Relaxed point defects in K2Sn2O3 (I213)

Each is one defect in a periodic cell, named by the atoms that it adds and removes. Nearby atoms may have rearranged, and its site needn't be the most stable one. Unless it was free, the lattice is the bulk crystal's, which may come from another functional.

O in place of one Sn atom (K16O25Sn15, charge -3, atomic moments summing to 0.7 μB), loosely relaxed in r2SCAN+rVV10:
56
Lattice="-8.2768 -8.2768 0 -8.2768 0 -8.2768 0 -8.2768 -8.2768" pbc="T T T"
K -14.893 -14.913 -14.868
K -10.211 -10.382 -14.377
O -8.619 -8.316 -14.164
O -12.35 -10.345 -12.604
Sn -8.295 -12.462 -12.352
Sn -12.395 -8.28 -12.404
Sn -4.189 -8.297 -12.377
O -10.358 -12.632 -12.299
Sn -12.406 -12.386 -12.302
O -6.213 -8.117 -12.321
Sn -8.3 -8.328 -12.23
O -8.259 -10.439 -12.057
K -10.438 -10.431 -10.373
K -6.101 -10.282 -10.385
O -12.163 -8.251 -10.385
O -12.643 -12.292 -10.266
O -4.002 -8.297 -10.327
K -10.421 -6.088 -10.256
K -14.572 -10.075 -10.243
K -6.113 -6.267 -10.239
K -10.213 -14.548 -10.131
O -8.203 -14.035 -8.569
O -8.242 -6.16 -8.416
Sn -12.163 -8.268 -8.275
Sn -8.257 -8.253 -8.292
Sn -4.144 -8.252 -8.286
Sn -12.41 -4.175 -8.287
O -10.349 -3.92 -8.264
O -10.434 -12.081 -8.161
Sn -8.313 -12.14 -8.167
O -6.181 -8.385 -8.239
Sn -8.302 -4.127 -8.2
Sn -4.163 -4.136 -8.217
O -14.061 -8.675 -8.091
O -12.33 -6.188 -8.069
O -4.088 -6.208 -8.118
K -1.785 -6.207 -6.485
O -8.455 -8.307 -6.255
K -6.309 -6.299 -6.26
K -10.26 -6.143 -6.22
O -8.068 -12.489 -6.126
K -6.27 -10.274 -6.092
O -8.179 -4.144 -6.146
K -6.488 -1.87 -6.109
K -10.287 -10.392 -6.04
O -4.176 -2.082 -4.277
O -6.171 -8.142 -4.209
O -8.266 -10.386 -4.117
Sn -8.221 -8.337 -4.132
O -2.095 -4.317 -4.146
Sn -4.145 -4.142 -4.1
Sn -0.026 -4.144 -4.128
O -8.524 -8.306 -2.175
O -4.296 -4.156 -2.055
K -2.041 -2.043 -2.099
K -6.325 -6.666 -1.75

O in place of one Sn atom (K16O25Sn15, charge +1, atomic moments summing to 0.8 μB), loosely relaxed in r2SCAN+rVV10:
56
Lattice="-8.2768 -8.2768 0 -8.2768 0 -8.2768 0 -8.2768 -8.2768" pbc="T T T"
K -14.774 -14.807 -14.941
K -10.181 -10.406 -14.496
O -10.377 -8.118 -12.951
O -12.321 -10.504 -12.732
O -6.44 -8.125 -12.605
Sn -4.359 -8.308 -12.512
Sn -12.353 -12.55 -12.38
O -10.301 -12.714 -12.349
O -8.372 -10.363 -12.296
Sn -12.199 -8.577 -12.324
Sn -8.395 -8.386 -11.907
O -4.062 -8.234 -10.473
K -10.425 -10.605 -10.384
K -6.089 -10.383 -10.432
O -12.014 -8.33 -10.389
O -12.564 -12.364 -10.346
K -6.149 -6.241 -10.312
K -10.4 -6.06 -10.32
K -10.319 -14.5 -10.197
K -14.407 -10.256 -10.215
O -8.033 -14.087 -8.853
O -8.296 -6.258 -8.463
O -6.213 -8.477 -8.367
Sn -4.176 -8.243 -8.413
O -10.305 -3.904 -8.368
Sn -12.128 -8.287 -8.258
Sn -8.243 -8.297 -8.272
Sn -12.353 -4.193 -8.321
Sn -8.291 -4.209 -8.272
Sn -4.156 -4.161 -8.294
O -8.738 -15.138 -8.16
O -10.393 -12.198 -8.171
Sn -8.362 -12.127 -8.206
O -14.048 -8.639 -8.183
O -12.262 -6.22 -8.169
O -4.168 -6.211 -8.174
K -6.238 -6.227 -6.375
K -10.235 -6.174 -6.266
K -2.046 -6.03 -6.293
O -8.079 -12.386 -6.218
K -6.139 -10.336 -6.226
O -8.331 -8.307 -6.212
O -8.163 -4.168 -6.219
K -6.399 -1.972 -6.214
K -10.28 -10.346 -6.016
O -5.806 -8.047 -4.432
O -4.29 -2.094 -4.33
Sn -8.236 -12.363 -4.171
Sn -7.944 -8.284 -4.219
Sn -8.274 -4.153 -4.168
Sn -4.085 -4.133 -4.129
O -2.015 -4.118 -4.12
O -8.09 -10.301 -3.949
K -2.13 -2.063 -2.198
O -4.285 -4.167 -2.095
K -5.955 -6.528 -1.939

K in place of one O atom (K17O23Sn16, charge +1), relaxed in r2SCAN+rVV10:
56
Lattice="-8.2768 -8.2768 0 -8.2768 0 -8.2768 0 -8.2768 -8.2768" pbc="T T T"
K -14.595 -14.553 -14.563
O -8.469 -8.279 -14.487
K -10.241 -10.372 -14.4
O -12.463 -10.335 -12.556
O -6.144 -8.079 -12.477
O -10.346 -12.53 -12.396
Sn -12.389 -12.383 -12.39
Sn -8.293 -12.393 -12.414
Sn -8.197 -8.268 -12.42
O -8.245 -10.334 -12.262
K -10.452 -10.446 -10.461
K -6.062 -10.356 -10.511
O -4.009 -8.292 -10.362
K -6.029 -6.198 -10.389
O -12.552 -12.42 -10.347
K -14.301 -10.368 -10.3
O -12.296 -8.266 -10.341
K -10.472 -6.094 -10.32
K -10.452 -14.392 -10.236
Sn -8.187 -8.284 -9.13
O -8.24 -14.505 -8.442
Sn -12.377 -12.465 -8.305
Sn -8.283 -12.445 -8.28
O -10.333 -12.31 -8.306
Sn -16.466 -8.296 -8.278
Sn -4.228 -8.282 -8.323
Sn -12.385 -8.232 -8.281
O -8.451 -6.4 -8.281
Sn -12.38 -4.137 -8.302
O -10.327 -3.984 -8.258
O -14.415 -8.48 -8.193
O -6.309 -8.454 -8.239
Sn -8.301 -4.312 -8.233
O -12.436 -6.181 -8.109
O -4.17 -6.234 -8.143
K -1.956 -6.19 -6.298
K -10.445 -5.958 -6.251
O -8.13 -12.319 -6.225
K -10.45 -10.603 -6.178
K -6.141 -10.389 -6.174
K -8.432 -8.276 -6.212
K -6.139 -6.166 -6.247
O -8.133 -4.257 -6.19
K -6.322 -2.01 -6.128
O -4.174 -2.099 -4.321
Sn -8.306 -12.242 -4.183
O -8.436 -10.153 -4.166
O -6.292 -8.093 -4.195
O -2.061 -4.279 -4.164
Sn -4.214 -8.283 -4.103
Sn -4.113 -4.142 -4.115
Sn -4.115 -0.045 -4.144
Sn -8.162 -8.279 -3.294
O -4.24 -4.134 -2.07
K -2.187 -2.174 -2.104
K -6.053 -6.204 -1.91

K in place of one O atom (K17O23Sn16, charge +3), loosely relaxed in r2SCAN+rVV10:
56
Lattice="-8.2768 -8.2768 0 -8.2768 0 -8.2768 0 -8.2768 -8.2768" pbc="T T T"
K -14.537 -14.495 -14.549
O -8.484 -8.265 -14.468
K -10.281 -10.399 -14.399
O -12.493 -10.336 -12.542
Sn -8.128 -8.352 -12.457
O -6.123 -8.062 -12.499
O -10.349 -12.547 -12.426
Sn -12.391 -12.397 -12.392
O -8.228 -10.374 -12.312
K -10.482 -10.494 -10.493
K -6.058 -10.401 -10.502
O -12.537 -12.43 -10.351
O -3.996 -8.29 -10.351
K -6.03 -6.163 -10.403
K -10.529 -6.063 -10.351
K -14.293 -10.412 -10.281
O -12.262 -8.28 -10.339
K -10.48 -14.359 -10.206
Sn -8.302 -8.253 -9.195
O -8.234 -14.48 -8.398
O -6.424 -8.464 -8.423
O -8.512 -6.431 -8.361
Sn -12.38 -12.454 -8.31
Sn -8.299 -12.414 -8.269
O -10.341 -12.299 -8.283
Sn -4.295 -8.273 -8.34
Sn -12.377 -8.236 -8.29
Sn -12.377 -4.156 -8.3
O -14.422 -8.486 -8.233
Sn -16.432 -8.225 -8.216
Sn -8.317 -4.322 -8.238
O -10.329 -3.986 -8.237
O -12.437 -6.197 -8.121
O -4.195 -6.235 -8.148
K -1.999 -6.155 -6.293
K -10.454 -6.011 -6.271
O -8.124 -12.246 -6.222
K -10.437 -10.544 -6.167
K -6.062 -10.497 -6.208
K -8.039 -8.228 -6.209
K -6.016 -6.041 -6.196
O -8.118 -4.344 -6.201
K -6.254 -2.062 -6.156
O -4.159 -2.075 -4.309
Sn -8.318 -12.234 -4.187
O -2.055 -4.285 -4.178
Sn -8.305 -4.161 -4.156
O -8.481 -10.12 -4.099
Sn -12.36 -8.313 -4.125
Sn -4.263 -8.295 -4.075
Sn -4.1 -4.112 -4.11
O -6.393 -8.075 -4.021
Sn -8.251 -8.327 -3.222
O -4.231 -4.13 -2.067
K -2.243 -2.21 -2.065
K -6.054 -6.157 -1.91

K in place of one O atom (K17O23Sn16, charge -1), loosely relaxed in r2SCAN+rVV10:
56
Lattice="-8.2768 -8.2768 0 -8.2768 0 -8.2768 0 -8.2768 -8.2768" pbc="T T T"
K -14.633 -14.629 -14.6
O -8.356 -8.268 -14.498
K -10.211 -10.358 -14.406
O -12.465 -10.333 -12.577
O -6.205 -8.085 -12.465
O -10.361 -12.537 -12.425
Sn -12.394 -12.38 -12.398
Sn -8.305 -12.387 -12.406
Sn -4.172 -8.285 -12.409
Sn -8.297 -8.225 -12.411
O -8.302 -10.322 -12.247
K -6.097 -10.33 -10.521
K -10.454 -10.415 -10.449
O -12.343 -8.259 -10.363
K -6.043 -6.203 -10.381
K -10.465 -14.418 -10.253
O -12.534 -12.418 -10.348
K -14.321 -10.373 -10.295
O -4.079 -8.291 -10.346
K -10.458 -6.137 -10.302
Sn -8.167 -8.301 -9.13
O -8.297 -14.522 -8.478
Sn -12.368 -12.457 -8.3
Sn -8.276 -12.459 -8.278
O -10.333 -12.309 -8.294
Sn -12.442 -8.275 -8.295
Sn -4.226 -8.295 -8.295
Sn -12.383 -4.162 -8.296
O -10.333 -4.003 -8.257
Sn -8.296 -0.07 -8.316
O -14.475 -8.502 -8.214
O -8.422 -6.383 -8.2
Sn -8.296 -4.311 -8.223
O -6.283 -8.502 -8.113
O -12.434 -6.21 -8.118
O -4.174 -6.231 -8.131
K -1.917 -6.205 -6.311
O -8.125 -12.419 -6.217
K -10.378 -10.507 -6.178
K -6.154 -10.445 -6.172
K -8.152 -8.21 -6.202
K -6.102 -6.083 -6.239
K -10.408 -6.044 -6.247
O -8.118 -4.188 -6.183
K -6.365 -1.947 -6.103
O -6.264 -8.035 -4.297
O -4.166 -2.071 -4.322
Sn -8.293 -12.253 -4.181
O -8.376 -10.182 -4.25
Sn -4.215 -8.267 -4.134
O -2.056 -4.257 -4.14
Sn -4.097 -4.112 -4.111
Sn -8.142 -8.282 -3.27
O -4.243 -4.128 -2.065
K -2.169 -2.133 -2.105
K -6.08 -6.233 -1.912

K in place of one O atom (K17O23Sn16, charge +2, atomic moments summing to 0.6 μB), relaxed in r2SCAN+rVV10:
56
Lattice="-8.2768 -8.2768 0 -8.2768 0 -8.2768 0 -8.2768 -8.2768" pbc="T T T"
K -14.569 -14.526 -14.553
O -8.481 -8.265 -14.465
K -10.261 -10.387 -14.401
O -12.476 -10.338 -12.549
O -6.145 -8.074 -12.466
O -10.351 -12.542 -12.415
Sn -12.395 -12.394 -12.394
Sn -8.302 -12.417 -12.42
Sn -8.172 -8.313 -12.436
O -8.239 -10.356 -12.286
K -10.473 -10.474 -10.478
K -6.058 -10.377 -10.508
O -3.998 -8.287 -10.353
K -6.036 -6.179 -10.388
O -12.544 -12.426 -10.349
K -14.303 -10.389 -10.291
O -12.28 -8.282 -10.34
K -10.504 -6.08 -10.339
K -10.466 -14.379 -10.224
Sn -8.242 -8.274 -9.166
O -8.242 -14.495 -8.418
Sn -12.379 -12.457 -8.307
Sn -8.292 -12.433 -8.276
O -10.339 -12.299 -8.292
O -6.364 -8.457 -8.332
Sn -4.257 -8.277 -8.328
Sn -12.394 -8.236 -8.287
O -8.485 -6.422 -8.339
Sn -12.379 -4.147 -8.301
O -14.431 -8.48 -8.216
Sn -16.464 -8.263 -8.236
Sn -8.31 -4.324 -8.233
O -10.328 -3.989 -8.244
O -12.439 -6.19 -8.12
O -4.18 -6.233 -8.142
K -1.976 -6.166 -6.292
K -10.455 -5.998 -6.26
O -8.122 -12.282 -6.227
K -10.436 -10.556 -6.171
K -6.094 -10.445 -6.194
K -8.213 -8.233 -6.214
K -6.06 -6.098 -6.209
O -8.124 -4.319 -6.193
K -6.294 -2.036 -6.137
O -4.163 -2.082 -4.311
Sn -8.309 -12.23 -4.188
O -2.054 -4.277 -4.172
O -8.453 -10.133 -4.147
Sn -4.232 -8.29 -4.092
O -6.33 -8.082 -4.133
Sn -4.102 -4.121 -4.114
Sn -4.109 -0.034 -4.13
Sn -8.194 -8.305 -3.267
O -4.231 -4.131 -2.069
K -2.21 -2.188 -2.083
K -6.057 -6.187 -1.91

K in place of one Sn atom (K17O24Sn15, charge -1), loosely relaxed in r2SCAN+rVV10:
56
Lattice="-8.2768 -8.2768 0 -8.2768 0 -8.2768 0 -8.2768 -8.2768" pbc="T T T"
K -14.772 -14.77 -14.773
K -10.26 -10.429 -14.326
O -8.576 -8.325 -14.269
O -12.424 -10.352 -12.592
O -10.355 -12.595 -12.426
Sn -12.407 -12.406 -12.4
Sn -4.163 -8.293 -12.402
O -6.189 -8.113 -12.372
Sn -8.277 -8.328 -12.315
O -8.245 -10.415 -12.126
K -10.41 -10.411 -10.411
K -14.323 -10.261 -10.431
K -6.119 -10.269 -10.401
O -12.142 -8.247 -10.41
K -10.429 -14.321 -10.255
O -12.576 -12.422 -10.35
O -3.91 -8.293 -10.345
K -6.132 -6.285 -10.278
K -10.401 -6.116 -10.263
O -8.321 -14.249 -8.584
O -8.231 -6.159 -8.409
Sn -8.318 -12.298 -8.27
O -14.269 -8.588 -8.323
O -6.176 -8.393 -8.253
Sn -12.318 -8.281 -8.325
Sn -4.134 -8.25 -8.301
Sn -12.405 -4.17 -8.295
Sn -4.144 -4.15 -8.289
O -10.346 -3.909 -8.283
O -10.409 -12.129 -8.238
Sn -8.242 -8.232 -8.243
Sn -8.296 -4.117 -8.243
O -12.363 -6.196 -8.108
O -4.097 -6.211 -8.118
K -1.877 -6.147 -6.367
K -6.265 -6.262 -6.272
K -10.281 -6.14 -6.284
O -8.112 -12.376 -6.187
O -8.413 -8.257 -6.173
O -8.123 -4.109 -6.206
K -10.269 -10.398 -6.11
K -6.284 -10.276 -6.134
K -6.37 -1.884 -6.146
O -4.154 -2.081 -4.301
Sn -8.296 -12.404 -4.164
O -2.084 -4.302 -4.15
Sn -8.239 -8.298 -4.13
Sn -4.138 -8.285 -4.145
O -6.198 -8.115 -4.12
Sn -8.289 -4.152 -4.15
Sn -4.141 -4.14 -4.13
O -8.288 -10.346 -3.901
K -2.229 -2.232 -2.228
O -4.295 -4.153 -2.078
K -6.144 -6.371 -1.881
K -0.228 -0.217 -0.232

Sn in place of one O atom (K16O23Sn17, charge +2), loosely relaxed in r2SCAN+rVV10:
56
Lattice="-8.2768 -8.2768 0 -8.2768 0 -8.2768 0 -8.2768 -8.2768" pbc="T T T"
Sn -8.21 -8.29 -16.457
K -14.549 -14.492 -14.585
K -10.217 -10.338 -14.382
O -8.385 -8.192 -14.388
O -12.485 -10.395 -12.493
O -6.004 -8.02 -12.534
O -10.295 -12.501 -12.394
Sn -12.355 -12.437 -12.437
Sn -12.323 -8.345 -12.398
Sn -8.092 -8.284 -12.4
O -8.182 -10.32 -12.248
K -10.402 -10.459 -10.462
O -12.591 -12.636 -10.424
K -6.132 -10.333 -10.427
O -3.948 -8.356 -10.357
O -12.318 -8.232 -10.355
K -10.367 -14.483 -10.321
K -6.153 -6.316 -10.322
K -10.426 -6.075 -10.299
K -14.117 -10.457 -10.159
O -8.198 -14.526 -8.459
O -10.332 -12.427 -8.476
Sn -8.356 -8.256 -8.462
O -8.379 -6.231 -8.363
Sn -4.106 -4.338 -8.405
Sn -8.284 -12.488 -8.339
Sn -4.097 -12.334 -8.315
O -6.333 -8.457 -8.307
Sn -4.228 -8.362 -8.304
Sn -12.395 -8.183 -8.295
Sn -8.271 -4.134 -8.279
O -10.312 -3.859 -8.324
O -14.432 -8.445 -8.189
O -4.141 -6.346 -8.121
O -12.409 -6.123 -8.142
K -10.637 -10.907 -6.391
K -10.423 -5.658 -6.402
O -8.217 -12.389 -6.274
K -6.288 -6.232 -6.313
K -1.971 -6.211 -6.307
K -6.243 -10.28 -6.169
O -8.128 -4.082 -6.24
K -6.265 -2.017 -6.168
Sn -9.51 -8.296 -5.373
O -8.621 -9.995 -4.424
O -6.069 -8.082 -4.443
O -4.2 -2.16 -4.377
Sn -8.346 -12.169 -4.269
O -2.061 -4.291 -4.166
Sn -8.247 -4.1 -4.178
Sn -4.129 -4.191 -4.094
Sn -4.05 -0.173 -4.098
Sn -7.711 -8.333 -3.282
O -4.241 -4.056 -2.071
K -2.105 -2.148 -2.117
K -5.98 -6.131 -1.864

Sn in place of one O atom (K16O23Sn17, charge +4), loosely relaxed in r2SCAN+rVV10:
56
Lattice="-8.2768 -8.2768 0 -8.2768 0 -8.2768 0 -8.2768 -8.2768" pbc="T T T"
Sn -16.503 -16.464 -16.468
K -14.502 -14.529 -14.565
K -10.223 -10.425 -14.409
O -8.492 -8.201 -14.394
O -12.471 -10.345 -12.576
O -6.074 -8.06 -12.468
O -10.333 -12.545 -12.413
Sn -16.538 -12.424 -12.433
Sn -12.378 -12.422 -12.396
Sn -8.3 -12.379 -12.414
Sn -8.07 -8.317 -12.42
Sn -4.042 -8.291 -12.264
O -8.256 -10.313 -12.159
K -10.555 -10.495 -10.531
O -12.64 -8.163 -10.549
O -12.531 -12.44 -10.361
K -6.029 -10.404 -10.418
K -10.589 -6.088 -10.369
K -14.374 -10.454 -10.275
K -6.01 -6.186 -10.33
K -10.426 -14.386 -10.2
O -4.129 -8.354 -10.21
Sn -8.431 -8.339 -9.205
Sn -12.476 -8.249 -8.478
O -8.233 -14.443 -8.401
Sn -12.344 -12.42 -8.329
O -10.318 -12.261 -8.325
Sn -12.345 -4.193 -8.277
O -10.284 -4.127 -8.254
Sn -8.285 -12.385 -8.245
O -14.496 -8.492 -8.234
Sn -4.226 -8.252 -8.197
O -12.437 -6.236 -8.163
Sn -8.278 -4.34 -8.191
O -6.524 -8.577 -8.12
O -4.189 -6.221 -8.116
O -8.29 -6.549 -7.988
Sn -7.837 -8.128 -6.53
K -1.981 -6.08 -6.279
O -8.163 -12.302 -6.192
K -6.042 -10.695 -6.172
K -10.49 -6.078 -6.215
K -5.922 -5.698 -6.16
O -8.086 -4.09 -6.19
K -10.362 -10.509 -6.146
K -6.188 -1.977 -6.127
O -6.429 -8.055 -4.903
Sn -4.216 -8.312 -4.289
O -4.071 -2.024 -4.252
O -2.005 -4.28 -4.083
Sn -4.032 -4.052 -4.059
O -8.227 -10.344 -3.804
Sn -8.229 -8.38 -3.666
K -6.146 -6.105 -1.96
O -4.218 -4.115 -2.03
K -2.141 -2.209 -1.995

Sn in place of one O atom (K16O23Sn17, charge -2), loosely relaxed in r2SCAN+rVV10:
56
Lattice="-8.2768 -8.2768 0 -8.2768 0 -8.2768 0 -8.2768 -8.2768" pbc="T T T"
K -14.597 -14.604 -14.554
O -8.405 -8.254 -14.473
K -10.234 -10.337 -14.431
O -12.308 -10.304 -12.516
Sn -12.388 -12.336 -12.366
Sn -8.307 -8.29 -12.409
O -6.265 -8.158 -12.37
Sn -8.233 -4.275 -12.404
O -10.339 -12.522 -12.296
O -8.315 -10.354 -12.258
Sn -12.283 -8.251 -12.342
K -6.154 -10.238 -10.484
K -10.354 -10.401 -10.381
O -3.892 -8.321 -10.424
K -6.024 -6.362 -10.356
K -10.341 -14.475 -10.346
O -12.607 -12.47 -10.349
K -14.197 -10.266 -10.259
O -12.175 -8.249 -10.279
K -10.356 -6.134 -10.226
O -8.034 -6.03 -8.661
Sn -8.176 -8.19 -8.495
O -10.337 -3.906 -8.469
O -8.244 -14.485 -8.442
O -10.317 -12.355 -8.411
Sn -4.07 -8.343 -8.361
Sn -8.259 -12.447 -8.259
O -6.093 -8.498 -8.276
O -14.508 -8.403 -8.265
Sn -0.006 -8.276 -8.281
Sn -4.093 -4.273 -8.33
Sn -8.239 -4.036 -8.335
Sn -12.419 -8.202 -8.216
O -4.032 -6.297 -8.146
O -12.503 -6.12 -8.148
K -6.299 -6.306 -6.31
K -1.948 -6.204 -6.295
K -10.6 -5.478 -6.337
O -8.206 -4.007 -6.261
O -8.16 -12.464 -6.203
K -10.54 -10.953 -6.185
K -6.302 -10.236 -6.064
K -6.338 -1.944 -6.135
Sn -9.303 -8.17 -5.996
O -4.223 -2.122 -4.351
Sn -12.437 -8.312 -4.218
O -6.009 -8.108 -4.196
Sn -8.289 -4.123 -4.203
O -2.061 -4.331 -4.056
Sn -4.138 -4.174 -4.12
O -7.892 -10.616 -3.681
Sn -8.006 -8.452 -3.675
K -2.079 -2.138 -2.277
O -4.404 -4.127 -2.114
K -6.096 -6.305 -1.959
Sn -4.137 -4.063 -0.11

Sn in place of one O atom (K16O23Sn17, charge +3, atomic moments summing to 0.7 μB), loosely relaxed in r2SCAN+rVV10:
56
Lattice="-8.2768 -8.2768 0 -8.2768 0 -8.2768 0 -8.2768 -8.2768" pbc="T T T"
K -14.535 -14.457 -14.578
K -10.242 -10.354 -14.389
O -8.427 -8.248 -14.447
O -6.021 -8.028 -12.568
O -12.447 -10.371 -12.495
O -10.298 -12.523 -12.389
Sn -12.356 -12.42 -12.433
Sn -8.089 -8.32 -12.442
O -8.168 -10.34 -12.256
Sn -12.321 -8.333 -12.336
O -12.599 -12.598 -10.42
K -10.385 -10.485 -10.447
K -6.131 -10.352 -10.422
O -3.951 -8.334 -10.381
K -6.135 -6.289 -10.361
K -10.408 -14.454 -10.306
O -12.193 -8.276 -10.294
K -10.414 -6.051 -10.3
K -14.132 -10.405 -10.211
O -8.18 -14.529 -8.48
O -10.336 -12.447 -8.464
Sn -8.306 -8.221 -8.498
O -8.344 -6.211 -8.405
Sn -4.123 -4.325 -8.4
Sn -8.29 -12.483 -8.335
Sn -4.094 -12.319 -8.323
O -6.309 -8.453 -8.294
Sn -4.209 -8.345 -8.327
Sn -12.347 -8.157 -8.25
Sn -8.259 -4.116 -8.273
O -10.303 -3.85 -8.334
O -14.379 -8.466 -8.195
Sn -16.403 -8.267 -8.208
O -4.152 -6.335 -8.124
O -12.409 -6.106 -8.137
K -10.647 -10.969 -6.383
K -10.414 -5.621 -6.41
O -8.206 -12.381 -6.269
K -6.272 -6.279 -6.256
K -1.981 -6.223 -6.31
O -8.114 -4.122 -6.235
K -6.237 -2.067 -6.187
K -6.229 -10.269 -6.141
Sn -9.625 -8.337 -5.452
O -8.688 -9.965 -4.432
O -4.187 -2.158 -4.379
Sn -8.361 -12.156 -4.266
O -6.117 -8.124 -4.181
O -2.068 -4.307 -4.178
Sn -8.251 -4.12 -4.178
Sn -4.137 -4.196 -4.099
Sn -4.068 -0.172 -4.112
Sn -7.896 -8.258 -3.283
O -4.242 -4.065 -2.078
K -2.152 -2.17 -2.132
K -5.959 -6.149 -1.886

Sn in place of one O atom (K16O23Sn17, charge +1, atomic moments summing to 0.6 μB), loosely relaxed in r2SCAN+rVV10:
56
Lattice="-8.2768 -8.2768 0 -8.2768 0 -8.2768 0 -8.2768 -8.2768" pbc="T T T"
K -14.568 -14.544 -14.545
K -10.232 -10.369 -14.404
O -8.415 -8.226 -14.428
Sn -12.379 -12.429 -12.457
O -12.433 -10.376 -12.485
O -10.326 -12.563 -12.406
Sn -12.256 -8.325 -12.379
Sn -8.246 -8.288 -12.404
O -6.201 -8.093 -12.391
O -8.283 -10.34 -12.247
K -6.155 -10.269 -10.462
O -12.61 -12.637 -10.44
K -10.407 -10.467 -10.444
O -3.955 -8.333 -10.37
K -10.373 -14.503 -10.348
O -12.303 -8.235 -10.333
K -6.184 -6.338 -10.307
K -10.417 -6.071 -10.291
K -14.137 -10.429 -10.194
O -8.189 -14.526 -8.462
O -10.33 -12.433 -8.487
Sn -8.316 -8.28 -8.413
O -8.359 -6.223 -8.392
Sn -4.111 -4.335 -8.424
Sn -8.28 -12.489 -8.332
Sn -4.09 -12.324 -8.304
O -6.275 -8.464 -8.302
Sn -4.196 -8.356 -8.33
Sn -12.386 -8.182 -8.275
Sn -8.271 -4.144 -8.273
O -10.311 -3.872 -8.327
O -14.423 -8.453 -8.172
Sn -8.205 -0.019 -8.212
O -4.129 -6.332 -8.109
O -12.416 -6.116 -8.133
K -10.682 -10.938 -6.381
K -10.407 -5.757 -6.391
O -8.218 -12.412 -6.269
K -6.282 -6.246 -6.321
K -1.972 -6.205 -6.308
K -6.207 -10.262 -6.155
O -8.136 -4.091 -6.232
K -6.311 -1.983 -6.115
Sn -9.323 -8.434 -5.505
O -8.414 -10.057 -4.371
O -5.979 -8.058 -4.434
O -4.196 -2.08 -4.362
Sn -8.322 -12.213 -4.257
O -2.063 -4.245 -4.151
Sn -8.283 -4.111 -4.174
Sn -4.137 -4.116 -4.086
Sn -4.158 -0.032 -4.139
Sn -7.682 -8.235 -3.344
K -2.119 -2.099 -2.176
O -4.254 -4.024 -2.06
K -5.953 -6.115 -1.852

Sn in place of one O atom (K16O23Sn17, charge -1, atomic moments summing to 0.6 μB), loosely relaxed in r2SCAN+rVV10:
56
Lattice="-8.2768 -8.2768 0 -8.2768 0 -8.2768 0 -8.2768 -8.2768" pbc="T T T"
K -14.6 -14.588 -14.547
O -8.416 -8.266 -14.475
K -10.234 -10.355 -14.435
O -12.304 -10.312 -12.522
Sn -12.381 -12.347 -12.378
Sn -8.309 -8.296 -12.414
O -6.27 -8.152 -12.365
Sn -8.255 -4.224 -12.414
O -10.331 -12.562 -12.315
O -8.303 -10.366 -12.274
Sn -12.272 -8.26 -12.339
K -6.143 -10.249 -10.481
O -12.591 -12.47 -10.359
K -10.354 -10.408 -10.391
O -3.898 -8.305 -10.42
K -6.022 -6.323 -10.369
K -10.345 -14.467 -10.32
K -14.206 -10.293 -10.261
O -12.18 -8.26 -10.281
K -10.385 -6.123 -10.241
O -8.078 -6.072 -8.671
Sn -8.134 -8.187 -8.597
O -8.242 -14.481 -8.417
O -10.316 -12.334 -8.401
Sn -4.062 -8.326 -8.364
O -10.34 -3.928 -8.426
Sn -8.261 -12.441 -8.26
O -6.089 -8.475 -8.286
O -14.511 -8.415 -8.267
Sn -0.005 -8.275 -8.276
Sn -4.092 -4.259 -8.34
Sn -8.257 -4.068 -8.317
Sn -12.433 -8.218 -8.225
O -4.037 -6.282 -8.137
O -12.497 -6.137 -8.143
K -6.26 -6.315 -6.32
K -1.951 -6.196 -6.285
K -10.589 -5.57 -6.331
O -8.203 -4.111 -6.252
O -8.172 -12.388 -6.203
K -10.562 -10.918 -6.188
K -6.254 -10.236 -6.078
K -6.336 -1.962 -6.139
Sn -9.277 -8.214 -6.027
O -4.211 -2.1 -4.342
O -6.004 -8.11 -4.198
Sn -8.285 -4.127 -4.19
Sn -4.185 -0.018 -4.202
O -2.067 -4.299 -4.067
Sn -4.142 -4.154 -4.11
O -7.958 -10.537 -3.695
Sn -7.972 -8.423 -3.624
K -2.1 -2.129 -2.243
O -4.384 -4.121 -2.101
K -6.086 -6.291 -1.946
Sn -4.142 -4.078 -0.094
